Relaxed structures from a DFT study of the reaction Sc* + AlCl3(g) → [1 Al in Sc's place]* + ScCl3(g) at a top Sc atom (originally bonded to 5 O) on bare bixbyite Sc2O3(111)

They can include metastable forms and reference structures, such as a clean host or a free molecule. Learned potentials proposed many of the starting structures, and made any amorphous part.

A slab (AlO72Sc47), relaxed in r2SCAN+rVV10 with the first 34 atoms held:
120
Lattice="13.8763 0 0 6.9381 12.0172 0 0 0 27.5" pbc="T T F"
O 6.898 2.085 6
O 8.621 4.931 6
O 5.295 5.001 6
O 10.243 1.831 6.31
O 3.403 2.231 6.31
O 7.169 7.955 6.31
O 14.059 1.939 6.417
O 8.526 10.889 6.417
O 19.044 11.206 6.417
O 15.714 4.765 6.463
O 10.146 8.044 6.463
O 15.769 11.226 6.463
Sc 6.938 4.006 6.726
Sc 1.949 0.896 6.787
Sc 12.126 1.24 6.786
Sc 6.74 9.881 6.786
Sc 5.207 1.409 6.898
Sc 10.053 3.804 6.898
Sc 5.555 6.804 6.898
Sc 8.414 1.132 7.011
Sc 13.979 3.92 7.026
Sc 3.711 4.165 7.011
Sc 8.689 6.721 7.011
Sc 10.282 9.968 7.026
Sc 17.368 10.146 7.026
O 13.538 6.071 7.293
Sc 15.597 6.64 7.262
Sc 11.828 7.207 7.261
O 15.726 8.689 7.293
O 12.365 9.275 7.293
Sc 14.204 10.188 7.261
O 12.027 3.328 7.557
O 18.856 8.752 7.557
O 10.745 11.954 7.557
O 6.595 0.076 7.733
O 10.503 5.678 7.742
O 3.708 6.259 7.737
O 5.371 3.081 7.999
O 8.522 3.117 7.998
O 6.923 5.83 8.002
O 12.23 0.866 8.782
O 1.58 1.002 8.79
O 7.011 10.149 8.796
O 14.218 3.931 9.038
O 10.167 9.758 9.042
O 17.243 10.342 9.035
O 8.81 0.728 9.17
O 3.154 4.016 9.202
O 8.844 7.281 9.216
O 15.417 6.774 9.279
O 12.037 7.298 9.281
O 14.181 9.96 9.28
Sc 12.389 2.901 9.554
Sc 13.559 5.873 9.609
Sc 15.892 8.801 9.6
Sc 19.044 9.285 9.563
Sc 12.186 9.36 9.606
Sc 10.194 11.857 9.559
Sc 6.937 -0.001 9.779
Sc 13.869 0.003 9.787
Sc 3.472 6.003 9.782
Sc 10.41 6.008 9.789
Sc 10.607 0.165 9.987
Sc 1.767 2.74 10.009
Sc 8.63 2.654 9.959
Sc 4.927 3.212 9.962
Sc 7.264 6.141 9.973
Sc 8.422 9.12 10.016
O 6.636 2.051 10.288
O 8.787 4.716 10.292
O 5.401 5.238 10.29
O 11.979 4.744 10.368
O 17.669 7.991 10.357
O 11.994 11.294 10.362
O 3.573 1.669 10.529
O 10.65 2.267 10.506
O 6.592 8.091 10.527
O 13.799 1.873 10.775
O 19.214 11.03 10.802
O 8.599 11.15 10.781
O 13.91 6.176 11.578
O 12.302 8.906 11.573
O 15.474 8.949 11.572
O 17.114 5.764 11.829
O 10.313 6.335 11.842
O 14.198 11.924 11.824
O 9.957 0.12 11.906
O 1.958 3.255 12.014
O 8.756 8.696 12.047
Sc 6.615 1.822 12.305
O 8.452 2.734 12.271
O 5.09 3.323 12.277
Sc 8.995 4.791 12.308
Sc 5.228 5.368 12.308
O 7.277 5.94 12.264
Sc 3.453 1.868 12.542
Sc 10.539 1.983 12.51
Sc 17.148 7.878 12.527
Sc 6.799 8.128 12.534
Sc 12.133 5.28 12.553
Sc 15.661 10.641 12.634
Sc 12.418 10.882 12.561
Al 18.979 11.069 12.619
Sc 15.273 5.208 12.679
Sc 10.769 8.208 12.676
Sc 14.06 2.079 12.769
Sc 13.902 8.022 12.842
Sc 8.674 10.785 12.773
O 12.293 0.857 13.028
O 17.623 9.912 13.038
O 6.656 10.155 13.039
O 5.048 0.787 13.107
O 10.691 3.925 13.075
O 5.104 7.239 13.125
O 1.771 0.806 13.154
O 13.642 4.014 13.246
O 10.566 10.188 13.244
O 15.556 7.037 13.554
O 12.209 7.085 13.563
O 13.962 9.94 13.561
